Relaxed surfaces of TiAlRe2 (Fm-3m)

Miller indices refer to the conventional cell with roughly a = 6.2 Å. A slab's termination, or an adsorbate's site, needn't be the most stable one. Unless it was free, the lattice is the bulk crystal's, which may come from another functional.

A (110) slab (7 Al, 14 Re and 7 Ti atoms), relaxed in r2SCAN:
28
Lattice="4.3499 0 0 0 6.1516 0 0 0 27.7496" pbc="T T F"
Ti 3.814 3.063 7.122
Al 3.826 6.139 7.051
Re 1.63 1.471 7.532
Re 1.63 4.656 7.532
Re 0.098 1.53 9.345
Re 0.098 4.596 9.345
Al 2.275 3.063 9.611
Ti 2.277 6.139 9.674
Re 2.211 1.544 11.716
Ti 0.045 3.063 11.678
Re 2.211 4.583 11.716
Al 0.045 6.139 11.693
Re 4.349 1.528 13.871
Al 2.174 3.063 13.871
Re 4.349 4.599 13.871
Ti 2.174 6.139 13.871
Re 2.137 1.544 16.025
Re 2.137 4.583 16.025
Al 4.303 6.139 16.048
Ti 4.303 3.063 16.063
Al 2.073 3.063 18.131
Ti 2.071 6.139 18.068
Re 4.25 1.53 18.396
Re 4.25 4.596 18.396
Re 2.718 1.471 20.209
Re 2.718 4.656 20.209
Ti 0.535 3.063 20.62
Al 0.523 6.139 20.69

A (311) slab (14 Al, 28 Re and 14 Ti atoms), relaxed in r2SCAN:
56
Lattice="4.3499 0 0 0 14.4269 0 0 0 27.6835" pbc="T T F"
Al 0 0.221 7.431
Re 2.175 7.038 7.665
Re 0 12.167 8.052
Ti 0 9.388 8.288
Ti 2.175 1.99 8.419
Re 2.175 13.538 8.497
Re 0 6.62 8.726
Al 2.175 11.094 9.25
Al 0 3.998 9.272
Re 2.175 8.498 9.535
Re 0 1.388 9.623
Ti 2.175 5.775 10.173
Ti 0 13.165 10.278
Re 0 10.505 10.531
Re 2.175 3.221 10.631
Al 2.175 0.577 10.944
Al 0 7.923 11.064
Re 2.175 12.446 11.535
Re 0 5.288 11.56
Ti 0 2.671 11.997
Ti 2.175 9.844 12.017
Re 2.175 7.211 12.425
Re 0 0.065 12.527
Al 2.175 4.599 12.931
Al 0 11.771 12.869
Re 2.175 1.919 13.304
Re 0 9.155 13.391
Ti 0 6.558 13.842
Ti 2.175 13.771 13.842
Re 0 3.961 14.293
Re 2.175 11.197 14.379
Al 0 1.344 14.814
Al 2.175 8.516 14.753
Re 0 13.051 15.156
Re 2.175 5.905 15.259
Ti 2.175 3.272 15.667
Ti 0 10.444 15.687
Re 2.175 0.67 16.148
Re 0 7.827 16.124
Al 0 5.192 16.62
Al 2.175 12.538 16.74
Re 2.175 9.894 17.053
Re 0 2.61 17.153
Ti 0 14.377 17.406
Ti 2.175 7.341 17.51
Re 2.175 4.617 18.148
Re 0 11.727 18.06
Al 2.175 2.021 18.434
Al 0 9.118 18.412
Re 0 6.496 18.957
Re 2.175 14.004 19.187
Ti 2.175 11.126 19.264
Ti 0 3.728 19.396
Re 0 0.948 19.631
Re 2.175 6.077 20.018
Al 0 12.895 20.252

A (210) slab (16 Al, 32 Re and 16 Ti atoms), relaxed in r2SCAN with the first 20 atoms held:
64
Lattice="6.1516 0 0 0 13.7555 0 0 0 25.7044" pbc="T T F"
Al 0 5.502 11.477
Ti 3.076 5.502 11.477
Ti 0 12.38 11.477
Al 3.076 12.38 11.477
Re 1.538 3.439 12.164
Re 4.614 3.439 12.164
Re 1.538 10.317 12.164
Re 4.614 10.317 12.164
Al 0 1.376 12.852
Ti 3.076 1.376 12.852
Ti 0 8.253 12.852
Al 3.076 8.253 12.852
Re 1.538 6.19 13.54
Re 4.614 6.19 13.54
Re 1.538 13.068 13.54
Re 4.614 13.068 13.54
Ti 0 4.127 14.228
Al 3.076 4.127 14.228
Al 0 11.004 14.228
Ti 3.076 11.004 14.228
Al 0 3.884 7.547
Ti 3.076 3.929 7.608
Re 1.306 9.186 8.254
Re 4.846 9.186 8.254
Re 1.48 1.798 8.393
Re 4.672 1.798 8.393
Al 0 13.387 8.373
Ti 3.076 13.245 8.543
Al 3.076 6.985 8.608
Ti 0 6.888 8.688
Re 1.557 4.842 9.329
Re 4.595 4.842 9.329
Re 1.353 11.387 9.332
Re 4.799 11.387 9.332
Al 3.076 2.894 10.217
Ti 3.076 9.567 10.204
Ti 0 2.917 10.253
Al 0 9.475 10.398
Re 1.55 0.722 10.5
Re 4.602 0.722 10.5
Re 1.553 7.528 10.719
Re 4.599 7.528 10.719
Re 1.523 2.101 14.985
Re 4.628 2.101 14.985
Re 1.526 8.907 15.204
Re 4.626 8.907 15.204
Al 3.076 0.154 15.307
Ti 0 0.062 15.501
Al 0 6.735 15.488
Ti 3.076 6.712 15.452
Re 1.519 4.787 16.376
Re 4.632 4.787 16.376
Re 1.723 11.998 16.372
Re 4.428 11.998 16.372
Ti 3.076 2.741 17.016
Al 0 2.644 17.097
Ti 0 10.14 17.162
Re 1.596 7.831 17.311
Re 4.555 7.831 17.311
Al 3.076 9.997 17.332
Re 1.77 0.443 17.451
Re 4.382 0.443 17.451
Ti 0 5.7 18.096
Al 3.076 5.745 18.158

A (100) slab (5 Al, 10 Re and 5 Ti atoms), relaxed in r2SCAN with the first 8 atoms held:
20
Lattice="4.3499 0 0 0 4.3499 0 0 0 28.5412" pbc="T T F"
Re 2.175 0 11.964
Re 0 2.175 11.964
Ti 0 0 13.502
Al 2.175 2.175 13.502
Re 2.175 0 15.04
Re 0 2.175 15.04
Al 0 0 16.577
Ti 2.175 2.175 16.577
Ti 0.005 0 7.499
Al 2.177 2.175 7.515
Re 2.179 0 8.889
Re 0.001 2.175 8.886
Al 0.002 0 10.413
Ti 2.176 2.175 10.46
Re 2.276 0 18.143
Re 4.262 2.175 18.164
Ti 0.188 0 19.622
Al 2.03 2.175 19.596
Re 2.59 0 21.092
Re 3.957 2.175 21.137

A (211) slab (9 Al, 18 Re and 9 Ti atoms), relaxed in r2SCAN:
36
Lattice="4.3499 0 0 0 10.655 0 0 0 24.7456" pbc="T T F"
Ti 2.175 4.848 7.229
Al 2.175 10.25 7.172
Re 2.175 7.612 7.63
Re 2.175 2.256 7.712
Al 0 6.103 8.308
Re 0 8.751 8.285
Ti 0 0.713 8.385
Re 0 3.507 8.39
Re 2.175 6.649 9.813
Re 2.175 1.289 9.867
Al 2.175 3.985 9.879
Ti 2.175 9.289 9.866
Re 0 2.639 10.896
Re 0 7.959 10.867
Al 0 0.007 11.216
Ti 0 5.325 11.17
Ti 2.175 1.776 12.373
Re 2.175 4.443 12.368
Al 2.175 7.103 12.373
Re 2.175 9.764 12.378
Al 0 3.545 13.529
Ti 0 8.882 13.576
Re 0 0.913 13.85
Re 0 6.247 13.878
Re 2.175 2.263 14.878
Ti 2.175 4.918 14.879
Re 2.175 7.558 14.933
Al 2.175 10.221 14.866
Re 0 0.044 16.356
Ti 0 2.839 16.361
Al 0 8.104 16.437
Re 0 5.456 16.461
Re 2.175 1.295 17.033
Re 2.175 6.595 17.115
Ti 2.175 9.359 17.516
Al 2.175 3.957 17.574

A (111) slab (12 Al, 24 Re and 12 Ti atoms), relaxed in r2SCAN with the first 21 atoms held:
48
Lattice="7.5342 0 0 3.7671 6.5248 0 0 0 28.9066" pbc="T T F"
Al 2.511 0 11.79
Al 6.278 2.175 11.79
Al 2.511 4.35 11.79
Re 5.023 0 12.677
Re 1.256 2.175 12.677
Re 5.023 4.35 12.677
Ti 0 0 13.565
Ti 3.767 2.175 13.565
Ti 7.534 4.35 13.565
Re 2.511 0 14.453
Re 6.278 2.175 14.453
Re 2.511 4.35 14.453
Al 5.023 0 15.341
Al 1.256 2.175 15.341
Al 5.023 4.35 15.341
Re 0 0 16.229
Re 3.767 2.175 16.229
Re 7.534 4.35 16.229
Ti 2.511 0 17.117
Ti 6.278 2.175 17.117
Ti 2.511 4.35 17.117
Re 5.022 -0.001 7.795
Re 5.023 4.349 7.795
Al 0.192 0.333 8.194
Al 3.384 2.175 8.197
Al 7.725 4.018 8.197
Re 5.962 2.174 8.837
Re 2.671 4.625 8.833
Re 6.436 6.25 8.837
Ti 1.255 2.175 9.962
Ti 5.021 0 10.209
Ti 5.024 4.348 10.209
Re 0.007 0.012 10.873
Re 3.752 2.174 10.882
Re 7.541 4.337 10.882
Re 4.975 0 18.121
Re 1.277 2.213 18.119
Re 5.047 4.308 18.121
Al 3.764 6.52 18.595
Al 3.766 2.175 18.987
Al 7.535 4.349 18.987
Re 2.222 0 19.787
Re 6.424 1.924 19.787
Re 2.654 4.597 19.79
Ti 1.433 2.482 20.647
Ti 5.201 4.038 20.644
Ti 8.431 6.523 20.644
Re 0 0 21.054
